Relaxed structures: R-3c AlF3(10-14) on P-4m2 InGaP2(100) [zincblende (110)]

2 cells of AlF3(10-14) on 3 of InGaP2(100), with [20-2-1] along [011]; the film is strained by +2.4% and +0.3% in the plane and −0.9% along its normal. The learned potential PET-MAD placed the film on the substrate, for up to three pairs of terminations. DFT then relaxed up to 6 Å on each side of the interface, with the rest of the substrate held and the rest of the film rigid, and the same atoms of each slab alone.

The interface (32 Al, 96 F, 18 Ga, 18 In and 36 P atoms), relaxed in r2SCAN+rVV10:
200
Lattice="3.9847 5.7092 0 -7.9693 5.7092 0 0 0 57.6" pbc="T T F"
P -1.998 3.951 7.047
P 1.987 3.951 7.047
P -1.998 9.66 7.047
In -3.991 5.305 7.613
In -0.006 5.305 7.613
In -3.991 11.014 7.613
P 0.001 1.534 9.186
Ga -1.99 2.845 9.157
P -3.984 7.243 9.186
P 0.001 7.243 9.186
Ga -5.975 8.554 9.157
Ga -1.99 8.554 9.157
P -1.993 4.134 11.186
P 1.992 4.134 11.186
In -3.984 5.697 11.219
In 0.001 5.697 11.219
P -1.993 9.843 11.186
In -3.984 11.406 11.219
P 0 1.548 13.187
Ga -1.992 2.855 13.187
Ga 1.992 2.855 13.187
P -3.985 7.257 13.187
P 0 7.257 13.187
Ga -1.992 8.564 13.187
In 0 0 15.18
P -1.992 4.161 15.18
P 1.992 4.161 15.18
In -3.985 5.709 15.18
In 0 5.709 15.18
P -1.992 9.87 15.18
P 0 1.548 17.172
Ga -1.992 2.855 17.172
Ga 1.992 2.855 17.172
P -3.985 7.257 17.172
P 0 7.257 17.172
Ga -1.992 8.564 17.172
In 0 0 19.164
P -1.992 4.161 19.164
P 1.992 4.161 19.164
In -3.985 5.709 19.164
In 0 5.709 19.164
P -1.992 9.87 19.164
P 0 1.548 21.157
Ga -1.992 2.855 21.157
Ga 1.992 2.855 21.157
P -3.985 7.257 21.157
P 0 7.257 21.157
Ga -1.992 8.564 21.157
In 0 0 23.149
P -1.992 4.161 23.149
P 1.992 4.161 23.149
In -3.985 5.709 23.149
In 0 5.709 23.149
P -1.992 9.87 23.149
Ga -2 2.803 25.098
P -3.98 7.255 25.131
Ga -5.97 8.551 25.087
Ga -2.007 8.58 25.137
P 0.013 1.52 25.209
P -0.032 7.221 25.201
P 2.033 4.242 26.991
P -2.054 4.117 27.053
P -1.99 9.925 27.12
In -0.046 5.622 27.215
In -3.982 5.75 27.171
In 0.025 0.082 27.353
Ga -5.859 8.424 28.724
Ga -2.019 8.268 28.771
Ga -2.092 2.66 28.885
P -3.975 7.144 29.232
P -0.049 7.053 29.317
P 0.017 1.71 29.375
F 2.574 4.252 30.151
F -2.331 4.091 30.318
F -5.789 6.198 30.937
F -1.921 8.648 30.892
F -2.385 6.085 31.714
Al -7.112 6.908 31.709
Al -1.04 7.334 31.699
F 1.489 2.923 31.837
Al 2.829 4.067 31.839
F -3.885 10.99 31.838
F -3.616 2.735 31.927
Al -3.018 4.425 31.863
F -0.109 6.049 32.644
F -0.57 1.897 32.678
F -4.455 4.909 32.722
F -4.103 8.668 32.705
F 2.092 5.026 33.112
F -1.976 3.99 33.188
F -6.257 6.682 33.334
F -1.721 7.897 33.289
Al -1.141 2.709 34.191
F 0.21 3.893 34.213
Al -5.194 5.589 34.235
Al 0.771 5.611 34.178
F 1.444 7.289 34.213
Al -3.151 8.402 34.234
F -2.54 10.086 34.208
F -3.804 6.736 34.261
F -0.203 1.56 35.2
F -4.198 4.414 35.196
F -0.616 6.122 35.182
F -4.588 8.973 35.181
F 1.77 5.2 35.646
F -1.841 3.504 35.673
F -5.812 6.339 35.743
F -2.232 8.063 35.733
Al 0.737 1.187 36.687
F 1.357 2.881 36.689
Al -3.248 4.042 36.687
Al 2.73 4.044 36.685
F -2.628 5.736 36.689
Al -1.255 6.898 36.685
F 0.123 8.054 36.669
F -3.862 10.908 36.669
F -0.686 1.714 37.677
F -4.671 4.569 37.677
F -0.282 5.742 37.673
F -4.266 8.597 37.673
F -2.298 3.666 38.171
F 2.073 4.822 38.168
F -6.283 6.521 38.171
F -1.912 7.677 38.168
F 0.041 3.654 39.142
F -3.944 6.509 39.142
Al -1.337 2.499 39.158
Al -5.321 5.353 39.158
Al 0.654 5.352 39.161
F 1.275 7.045 39.162
Al -3.33 8.206 39.161
F -2.71 9.9 39.162
F -0.364 1.343 40.146
F -4.349 4.197 40.146
F -0.769 5.878 40.15
F -4.753 8.733 40.15
F -1.994 3.277 40.641
F 1.604 4.976 40.645
F -5.979 6.132 40.641
F -2.38 7.83 40.645
Al 0.572 0.952 41.634
F 1.193 2.646 41.635
Al -3.412 3.807 41.634
Al 2.566 3.808 41.631
F -2.792 5.501 41.635
Al -1.419 6.663 41.631
F -0.041 7.818 41.615
F -4.026 10.673 41.615
F -0.851 1.479 42.623
F -4.835 4.333 42.623
F -0.446 5.507 42.619
F -4.431 8.361 42.619
F -2.462 3.431 43.118
F 1.909 4.587 43.114
F -6.447 6.285 43.118
F -2.076 7.442 43.114
Al -1.501 2.264 44.104
F -0.123 3.419 44.088
Al -5.485 5.118 44.104
Al 0.49 5.117 44.107
F -4.108 6.274 44.088
F 1.111 6.81 44.108
Al -3.494 7.971 44.107
F -2.874 9.665 44.108
F -0.527 1.096 45.094
F -4.512 3.95 45.094
F -0.925 5.655 45.098
F -4.91 8.509 45.098
F -2.132 3.042 45.612
F 1.419 4.751 45.613
F -6.117 5.897 45.612
F -2.565 7.605 45.613
Al 0.431 0.717 46.578
F 1.025 2.419 46.563
Al -3.554 3.572 46.578
Al 2.395 3.59 46.585
F -2.96 5.274 46.563
Al -1.59 6.444 46.585
F -0.2 7.588 46.551
F -4.185 10.442 46.551
F -0.965 1.19 47.579
F -4.95 4.045 47.579
F -0.687 5.266 47.576
F -4.672 8.12 47.576
F -2.66 3.226 48.123
F 1.795 4.341 48.131
F -6.644 6.08 48.123
F -2.19 7.195 48.131
F 0.96 6.588 48.846
F -3.025 9.443 48.846
F -0.279 3.207 48.855
F -4.264 6.061 48.855
Al -1.642 2.035 48.987
Al -5.627 4.889 48.987
Al 0.329 4.906 48.987
Al -3.655 7.761 48.987
F -1.321 1.617 50.543
F -5.305 4.472 50.543
F -0.179 5.083 50.539
F -4.163 7.938 50.539

The strained slab of R-3c AlF3(10-14) alone (32 Al and 96 F atoms), relaxed in r2SCAN+rVV10:
128
Lattice="3.9847 5.7092 0 -7.9693 5.7092 0 0 0 33.6" pbc="T T F"
F -2.351 4.017 6.802
F 2.345 4.867 6.807
F -6.372 6.895 6.778
F -1.594 7.703 6.777
Al 0.917 1.397 8.257
Al -3.058 4.246 8.259
Al 2.842 4.3 8.262
Al -1.135 7.149 8.254
F 0.268 8.28 8.337
F 1.5 3.108 8.385
F -2.473 5.948 8.384
F -3.714 11.136 8.36
F -0.563 1.952 9.101
F -4.542 4.805 9.099
F -0.104 5.942 9.091
F -4.091 8.804 9.098
F -2.079 3.89 9.683
F 2.208 5.124 9.69
F -6.072 6.745 9.68
F -1.786 7.975 9.675
Al -5.154 5.564 10.645
Al 0.784 5.592 10.648
Al -3.199 8.444 10.649
Al -1.167 2.709 10.65
F 0.19 3.893 10.665
F -3.794 6.744 10.666
F 1.432 7.275 10.672
F -2.556 10.129 10.679
F -0.196 1.546 11.613
F -4.186 4.405 11.617
F -0.636 6.112 11.613
F -4.62 8.98 11.605
F -1.829 3.495 12.145
F 1.735 5.203 12.14
F -5.819 6.352 12.137
F -2.251 8.063 12.147
Al 0.728 1.183 13.118
F 1.348 2.877 13.119
Al -3.257 4.038 13.118
Al 2.721 4.039 13.115
F -2.636 5.731 13.119
Al -1.263 6.894 13.115
F 0.114 8.049 13.099
F -3.87 10.904 13.099
F -0.695 1.71 14.107
F -4.68 4.564 14.107
F -0.291 5.738 14.103
F -4.275 8.592 14.103
F -2.307 3.662 14.602
F 2.064 4.818 14.599
F -6.292 6.516 14.602
F -1.921 7.672 14.599
Al -1.345 2.494 15.588
F 0.032 3.65 15.572
Al -5.33 5.349 15.588
Al 0.646 5.347 15.591
F -3.953 6.504 15.572
F 1.266 7.041 15.592
Al -3.339 8.202 15.591
F -2.719 9.896 15.592
F -0.373 1.338 16.576
F -4.357 4.193 16.576
F -0.777 5.874 16.581
F -4.762 8.729 16.581
F -2.003 3.273 17.072
F 1.596 4.971 17.075
F -5.988 6.128 17.072
F -2.389 7.826 17.075
F -0.05 7.814 18.046
F -4.035 10.669 18.046
Al 0.564 0.948 18.064
F 1.184 2.642 18.066
Al -3.421 3.803 18.064
Al 2.557 3.804 18.062
F -2.801 5.496 18.066
Al -1.428 6.659 18.062
F -0.455 5.503 19.049
F -4.439 8.357 19.049
F -0.859 1.474 19.054
F -4.844 4.329 19.054
F -2.471 3.427 19.548
F 1.9 4.583 19.545
F -6.456 6.281 19.548
F -2.085 7.437 19.545
Al -1.51 2.259 20.535
F -0.132 3.415 20.519
Al -5.494 5.114 20.535
Al 0.481 5.112 20.537
F -4.117 6.269 20.519
F 1.102 6.806 20.539
Al -3.503 7.967 20.537
F -2.883 9.661 20.539
F -0.536 1.091 21.524
F -4.521 3.946 21.524
F -0.934 5.65 21.528
F -4.918 8.505 21.528
F -2.141 3.038 22.043
F 1.411 4.747 22.044
F -6.125 5.893 22.043
F -2.574 7.601 22.044
Al 0.422 0.713 23.009
F 1.016 2.415 22.994
Al -3.563 3.567 23.009
Al 2.386 3.585 23.015
F -2.969 5.269 22.994
Al -1.599 6.44 23.015
F -0.209 7.584 22.982
F -4.194 10.438 22.982
F -0.974 1.186 24.01
F -4.959 4.041 24.01
F -0.696 5.261 24.007
F -4.681 8.116 24.007
F -2.668 3.221 24.554
F 1.786 4.336 24.561
F -6.653 6.076 24.554
F -2.199 7.191 24.561
F -0.288 3.202 25.285
F -4.273 6.057 25.285
F 0.951 6.584 25.277
F -3.034 9.438 25.277
Al -1.651 2.03 25.418
Al -5.636 4.885 25.418
Al 0.321 4.902 25.417
Al -3.664 7.757 25.417
F -1.33 1.613 26.973
F -5.314 4.468 26.973
F -0.188 5.079 26.97
F -4.172 7.933 26.97

The interface (32 Al, 96 F, 18 Ga, 18 In and 36 P atoms), relaxed in r2SCAN+rVV10:
200
Lattice="3.9847 5.7092 0 -7.9693 5.7092 0 0 0 57.6" pbc="T T F"
P -1.998 3.951 7.043
P 1.987 3.951 7.043
P -1.998 9.66 7.043
In -3.991 5.305 7.61
In -0.006 5.305 7.61
In -3.991 11.014 7.61
P 0.001 1.534 9.183
Ga -1.99 2.845 9.153
P -3.984 7.243 9.183
P 0.001 7.243 9.183
Ga -5.975 8.554 9.153
Ga -1.99 8.554 9.153
P -1.993 4.134 11.183
P 1.992 4.134 11.183
In -3.984 5.697 11.215
In 0.001 5.697 11.215
P -1.993 9.843 11.183
In -3.984 11.406 11.215
P 0 1.548 13.184
Ga -1.992 2.855 13.184
Ga 1.992 2.855 13.184
P -3.985 7.257 13.184
P 0 7.257 13.184
Ga -1.992 8.564 13.184
In 0 0 15.176
P -1.992 4.161 15.176
P 1.992 4.161 15.176
In -3.985 5.709 15.176
In 0 5.709 15.176
P -1.992 9.87 15.176
P 0 1.548 17.169
Ga -1.992 2.855 17.169
Ga 1.992 2.855 17.169
P -3.985 7.257 17.169
P 0 7.257 17.169
Ga -1.992 8.564 17.169
In 0 0 19.161
P -1.992 4.161 19.161
P 1.992 4.161 19.161
In -3.985 5.709 19.161
In 0 5.709 19.161
P -1.992 9.87 19.161
P 0 1.548 21.153
Ga -1.992 2.855 21.153
Ga 1.992 2.855 21.153
P -3.985 7.257 21.153
P 0 7.257 21.153
Ga -1.992 8.564 21.153
In 0 0 23.146
P -1.992 4.161 23.146
P 1.992 4.161 23.146
In -3.985 5.709 23.146
In 0 5.709 23.146
P -1.992 9.87 23.146
Ga -1.98 2.802 25.083
P -3.999 7.234 25.13
Ga -5.959 8.569 25.088
Ga -2.018 8.555 25.125
P 0.038 1.525 25.206
P -0.016 7.224 25.206
P -2.018 4.16 27.005
P 2.083 4.283 26.987
In -4.035 5.668 27.119
P -2.042 9.857 27.125
In -0.007 5.655 27.246
In 0.071 0.129 27.377
Ga -5.794 8.45 28.701
Ga -2.044 2.732 28.836
Ga -2.092 8.178 28.77
P -4.048 6.983 29.221
P 0.009 7.159 29.323
P 0.089 1.832 29.353
F 2.614 4.335 30.126
F -2.33 4.062 30.292
F -2.227 8.445 30.806
F -6.177 5.712 30.989
F -1.751 5.921 31.668
Al -7.078 6.981 31.677
Al -0.975 7.532 31.656
F -4.197 3.429 31.796
Al 2.887 4.245 31.814
Al -2.967 4.662 31.782
F -5.728 8.282 31.762
F 3.391 5.947 31.887
F -0.069 2.631 32.594
F 0.376 6.777 32.639
F -4.011 5.735 32.699
F -3.661 9.5 32.707
F -2.215 3.753 33.089
F 1.79 4.692 33.112
F -1.89 7.747 33.229
F -6.437 6.485 33.329
Al -0.913 3.077 34.13
Al 0.99 5.972 34.147
F -1.625 1.415 34.157
F -5.571 4.298 34.197
F -0.353 4.798 34.186
Al -4.978 5.989 34.209
F -4.309 7.656 34.234
Al -2.927 8.81 34.205
F 0.461 2.559 35.164
F -3.538 5.415 35.162
F 0.044 7.115 35.169
F -3.922 9.967 35.171
F -1.918 3.476 35.615
F 1.706 5.174 35.625
F -5.872 6.317 35.73
F -2.295 8.028 35.69
F -0.271 0.622 36.638
F -4.256 3.477 36.638
Al 1.107 1.777 36.654
Al -2.878 4.632 36.654
Al 3.1 4.634 36.657
F -1.505 5.795 36.658
Al -0.885 7.488 36.657
F -5.49 8.649 36.658
F 0.134 2.934 37.642
F -3.851 5.788 37.642
F 0.538 6.962 37.646
F -3.446 9.816 37.646
F -2.221 3.854 38.137
F 2.15 5.01 38.14
F -6.205 6.708 38.137
F -1.834 7.864 38.14
F -1.423 1.63 39.131
Al -0.802 3.324 39.13
F -5.408 4.485 39.131
F -0.189 5.022 39.111
Al -4.787 6.179 39.13
Al 1.189 6.177 39.127
F -4.174 7.876 39.111
Al -2.796 9.032 39.127
F 0.62 2.798 40.119
F -3.364 5.652 40.119
F 0.216 7.333 40.115
F -3.769 10.188 40.115
F -1.752 3.7 40.614
F 1.846 5.399 40.61
F -5.737 6.555 40.614
F -2.139 8.253 40.61
F -0.107 0.857 41.584
Al 1.271 2.013 41.6
F -4.091 3.712 41.584
Al -2.714 4.867 41.6
Al 3.264 4.869 41.603
F -1.341 6.03 41.604
Al -0.72 7.724 41.603
F -5.326 8.884 41.604
F 0.298 3.169 42.588
F -3.687 6.024 42.588
F 0.703 7.197 42.592
F -3.282 10.052 42.592
F -2.057 4.089 43.084
F 2.314 5.245 43.087
F -6.041 6.944 43.084
F -1.67 8.1 43.087
F -1.259 1.865 44.077
Al -0.638 3.559 44.076
F -5.243 4.72 44.077
F -0.025 5.257 44.057
Al -4.623 6.414 44.076
Al 1.353 6.412 44.073
F -4.01 8.112 44.057
Al -2.632 9.267 44.073
F 0.775 3.019 45.069
F -3.21 5.874 45.069
F 0.369 7.578 45.065
F -3.616 10.433 45.065
F -1.575 3.918 45.578
F 1.984 5.62 45.578
F -5.56 6.772 45.578
F -2.001 8.475 45.578
F 0.048 1.071 46.501
Al 1.435 2.218 46.545
F -3.937 3.926 46.501
Al -2.55 5.073 46.545
Al 3.399 5.091 46.548
F -1.181 6.244 46.524
Al -0.585 7.946 46.548
F -5.165 9.099 46.524
F 0.826 7.474 47.525
F -3.159 10.328 47.525
F 0.532 3.37 47.555
F -3.452 6.224 47.555
F -1.932 4.327 48.08
F 2.52 5.429 48.104
F -5.917 7.181 48.08
F -1.465 8.284 48.104
F -1.074 2.041 48.823
F -5.059 4.896 48.823
F 0.165 5.424 48.803
F -3.82 8.279 48.803
Al -0.494 3.745 48.947
Al -4.479 6.599 48.947
Al 1.489 6.641 48.937
Al -2.495 9.496 48.937
F 1.045 7.172 50.423
F -2.939 10.026 50.423
F -0.158 3.649 50.551
F -4.143 6.503 50.551

The strained slab of R-3c AlF3(10-14) alone (32 Al and 96 F atoms), relaxed in r2SCAN+rVV10:
128
Lattice="3.9847 5.7092 0 -7.9693 5.7092 0 0 0 33.6" pbc="T T F"
F -2.685 3.94 6.685
F 2.454 4.568 6.669
F -6.481 6.636 6.788
F -1.754 7.515 6.757
Al 0.993 1.516 8.236
Al -3.035 4.402 8.215
Al 2.957 4.409 8.215
Al -1.082 7.279 8.234
F -0.426 0.399 8.332
F -1.667 5.569 8.331
F -4.417 3.245 8.355
F -5.638 8.423 8.366
F -0.046 2.728 9.061
F -4.043 5.603 9.072
F 0.401 6.709 9.068
F -3.556 9.566 9.085
F -2.344 3.559 9.613
F 1.932 4.789 9.611
F -6.347 6.41 9.671
F -2.058 7.62 9.667
F -1.585 1.395 10.643
Al -0.943 3.08 10.607
F -0.338 4.775 10.619
Al -4.927 5.934 10.63
Al 1.021 5.954 10.609
Al -2.964 8.81 10.631
F -5.564 4.245 10.657
F -4.329 7.635 10.653
F 0.471 2.535 11.582
F -3.512 5.402 11.595
F 0.045 7.111 11.586
F -3.94 9.972 11.588
F -1.89 3.467 12.105
F 1.691 5.153 12.096
F -5.87 6.309 12.127
F -2.299 8.031 12.123
F -0.267 0.61 13.076
Al 1.111 1.765 13.092
F -4.251 3.464 13.076
Al -2.874 4.62 13.092
Al 3.104 4.621 13.095
F -1.501 5.782 13.096
Al -0.88 7.476 13.095
F -5.485 8.637 13.096
F 0.138 2.921 14.08
F -3.847 5.776 14.08
F 0.543 6.949 14.084
F -3.442 9.804 14.084
F -2.216 3.841 14.575
F 2.155 4.997 14.579
F -6.201 6.696 14.575
F -1.83 7.852 14.579
F -0.185 5.009 15.549
F -4.169 7.864 15.549
F -1.419 1.618 15.569
Al -0.798 3.311 15.568
F -5.403 4.472 15.569
Al -4.783 6.166 15.568
Al 1.193 6.164 15.565
Al -2.792 9.019 15.565
F 0.625 2.785 16.557
F -3.36 5.64 16.557
F 0.22 7.321 16.553
F -3.765 10.175 16.553
F 1.85 5.386 17.049
F -2.134 8.241 17.049
F -1.748 3.687 17.052
F -5.733 6.542 17.052
F -0.103 0.845 18.022
Al 1.275 2 18.038
F -4.087 3.7 18.022
Al -2.71 4.855 18.038
Al 3.269 4.856 18.041
F -1.337 6.017 18.042
Al -0.716 7.711 18.041
F -5.321 8.872 18.042
F 0.302 3.156 19.026
F -3.683 6.011 19.026
F 0.707 7.184 19.03
F -3.278 10.039 19.03
F -2.052 4.076 19.522
F 2.319 5.232 19.525
F -6.037 6.931 19.522
F -1.666 8.087 19.525
F -1.254 1.853 20.515
Al -0.634 3.547 20.514
F -5.239 4.707 20.515
F -0.021 5.244 20.495
Al -4.619 6.401 20.514
Al 1.357 6.4 20.512
F -4.005 8.099 20.495
Al -2.628 9.254 20.512
F 0.779 3.007 21.507
F -3.206 5.861 21.507
F 0.373 7.566 21.503
F -3.611 10.42 21.503
F -1.571 3.905 22.016
F 1.988 5.608 22.016
F -5.556 6.76 22.016
F -1.996 8.462 22.016
F 0.052 1.059 22.939
F -3.932 3.913 22.939
Al 1.439 2.206 22.984
Al -2.546 5.06 22.984
Al 3.404 5.079 22.986
F -1.177 6.231 22.962
Al -0.581 7.933 22.986
F -5.161 9.086 22.962
F 0.537 3.357 23.994
F -3.448 6.212 23.994
F 0.83 7.461 23.963
F -3.155 10.316 23.963
F -1.928 4.314 24.518
F 2.524 5.417 24.542
F -5.912 7.169 24.518
F -1.46 8.271 24.542
F 0.169 5.411 25.241
F -3.815 8.266 25.241
F -1.069 2.029 25.261
F -5.054 4.883 25.261
Al -0.49 3.732 25.385
Al -4.475 6.587 25.385
Al 1.494 6.629 25.375
Al -2.491 9.483 25.375
F 1.05 7.159 26.861
F -2.935 10.014 26.861
F -0.154 3.636 26.989
F -4.138 6.491 26.989

The interface (32 Al, 96 F, 18 Ga, 18 In and 36 P atoms), relaxed in r2SCAN+rVV10:
200
Lattice="3.9847 5.7092 0 -7.9693 5.7092 0 0 0 57.6" pbc="T T F"
P -0.005 1.449 6.889
P -3.989 7.159 6.889
P -0.005 7.159 6.889
Ga -1.996 2.497 7.583
Ga -5.981 8.206 7.583
Ga -1.996 8.206 7.583
In 0.002 0.016 9.026
In -3.983 5.725 9.026
In 0.002 5.725 9.026
P -1.992 4.179 9.2
P 1.992 4.179 9.2
P -1.992 9.888 9.2
P 0.002 1.523 11.11
P -3.983 7.232 11.11
P 0.002 7.232 11.11
Ga -1.99 2.837 11.174
Ga -5.975 8.547 11.174
Ga -1.99 8.547 11.174
In 0 0 13.132
P -1.992 4.161 13.132
P 1.992 4.161 13.132
In -3.985 5.709 13.132
In 0 5.709 13.132
P -1.992 9.87 13.132
P 0 1.548 15.125
Ga -1.992 2.855 15.125
Ga 1.992 2.855 15.125
P -3.985 7.257 15.125
P 0 7.257 15.125
Ga -1.992 8.564 15.125
In 0 0 17.117
P -1.992 4.161 17.117
P 1.992 4.161 17.117
In -3.985 5.709 17.117
In 0 5.709 17.117
P -1.992 9.87 17.117
P 0 1.548 19.109
Ga -1.992 2.855 19.109
Ga 1.992 2.855 19.109
P -3.985 7.257 19.109
P 0 7.257 19.109
Ga -1.992 8.564 19.109
In 0 0 21.102
P -1.992 4.161 21.102
P 1.992 4.161 21.102
In -3.985 5.709 21.102
In 0 5.709 21.102
P -1.992 9.87 21.102
P 0 1.548 23.094
Ga -1.992 2.855 23.094
Ga 1.992 2.855 23.094
P -3.985 7.257 23.094
P 0 7.257 23.094
Ga -1.992 8.564 23.094
P 1.979 4.165 25.029
P -1.974 4.132 25.149
In -3.983 5.652 25.05
In -0.009 5.731 25.083
In 3.971 5.718 25.09
P -2.022 9.829 25.152
P -4.02 7.189 27.044
Ga -5.961 8.56 26.984
P -0.007 1.573 27.102
P 0.016 7.307 27.079
Ga -2.041 8.491 27.195
Ga -1.981 2.896 27.258
In 0.135 5.424 28.701
In -4.016 11.095 28.708
In -4.08 5.452 28.842
P 2.038 3.891 29.012
P -1.97 4.226 29.318
P -2.049 9.652 29.304
F 0.853 6.942 30.27
F -4.184 6.866 30.557
F -4.029 11.352 31.004
F 0.322 3.526 31.128
Al -1.106 4.051 31.847
Al -3.118 10.101 31.819
F -5.694 5.518 31.942
F -0.559 5.821 31.911
F -4.479 8.891 31.869
F -1.817 2.404 32.01
Al 0.876 6.896 31.964
Al -5.053 7.203 31.986
F -2.146 8.842 32.744
F -2.575 4.719 32.761
F 1.849 5.759 32.845
F -6.504 7.675 32.842
F 0.091 7.863 33.203
F -4.051 6.756 33.338
F -3.724 10.707 33.422
F -0.285 3.828 33.487
F -0.576 1.474 34.342
F -4.559 4.365 34.3
Al -3.162 5.498 34.3
F -1.819 6.691 34.296
Al -1.249 8.402 34.279
Al 0.761 2.683 34.356
F 2.165 3.814 34.375
Al 2.809 5.49 34.361
F -2.22 4.354 35.308
F 1.373 6.06 35.301
F -6.212 7.209 35.311
F -2.631 8.912 35.292
F -0.249 7.986 35.748
F -3.853 6.294 35.786
F 0.149 3.429 35.868
F -4.25 10.864 35.859
F -1.893 2.283 36.783
Al -1.28 3.98 36.801
F -5.878 5.137 36.783
F -0.659 5.674 36.803
Al -5.265 6.835 36.801
Al 0.714 6.837 36.799
F -4.644 8.529 36.803
Al -3.271 9.691 36.799
F -2.703 4.507 37.791
F 1.686 5.68 37.787
F -6.688 7.361 37.791
F -2.298 8.535 37.787
F -0.33 3.604 38.285
F -4.315 6.459 38.285
F 0.056 7.615 38.282
F -3.928 10.47 38.282
F -0.742 1.274 39.276
Al 0.632 2.437 39.272
F 2.009 3.592 39.256
F -4.726 4.129 39.276
Al -3.353 5.292 39.272
Al 2.623 5.29 39.275
F -1.976 6.447 39.256
Al -1.362 8.145 39.275
F -2.38 4.135 40.26
F 1.2 5.816 40.264
F -6.365 6.99 40.26
F -2.785 8.671 40.264
F -0.026 3.216 40.755
F -4.011 6.07 40.755
F -0.412 7.769 40.758
F -4.397 10.623 40.758
F -2.058 2.047 41.729
Al -1.444 3.745 41.748
F -6.042 4.902 41.729
F -0.824 5.439 41.749
Al -5.429 6.6 41.748
Al 0.549 6.601 41.745
F -4.808 8.293 41.749
Al -3.435 9.456 41.745
F -2.867 4.272 42.737
F 1.522 5.445 42.733
F -6.852 7.126 42.737
F -2.462 8.3 42.733
F -0.494 3.369 43.232
F -4.479 6.224 43.232
F -0.108 7.38 43.228
F -4.093 10.234 43.228
F -0.906 1.039 44.222
Al 0.467 2.202 44.218
F 1.845 3.357 44.202
F -4.89 3.894 44.222
Al -3.517 5.056 44.218
Al 2.459 5.055 44.221
F -2.14 6.212 44.202
Al -1.526 7.909 44.221
F -2.544 3.888 45.208
F 1.043 5.593 45.212
F -6.529 6.743 45.208
F -2.941 8.447 45.212
F -0.164 2.98 45.726
F -4.149 5.835 45.726
F -0.597 7.544 45.727
F -4.582 10.398 45.727
F -2.216 1.817 46.665
Al -1.586 3.51 46.693
F -6.201 4.671 46.665
F -0.992 5.212 46.677
Al -5.57 6.365 46.693
Al 0.378 6.383 46.699
F -4.976 8.066 46.677
Al -3.606 9.237 46.699
F -2.982 3.983 47.693
F 1.281 5.204 47.69
F -6.966 6.838 47.693
F -2.704 8.059 47.69
F -0.691 3.164 48.237
F -4.676 6.019 48.237
F -0.222 7.133 48.245
F -4.206 9.988 48.245
F -1.057 0.817 48.96
F 1.689 3.145 48.969
F -5.041 3.672 48.96
F -2.296 5.999 48.969
Al 0.326 1.973 49.101
Al -3.659 4.828 49.101
Al 2.297 4.845 49.101
Al -1.687 7.699 49.101
F 0.647 1.555 50.657
F -3.337 4.41 50.657
F 1.789 5.021 50.653
F -2.195 7.876 50.653
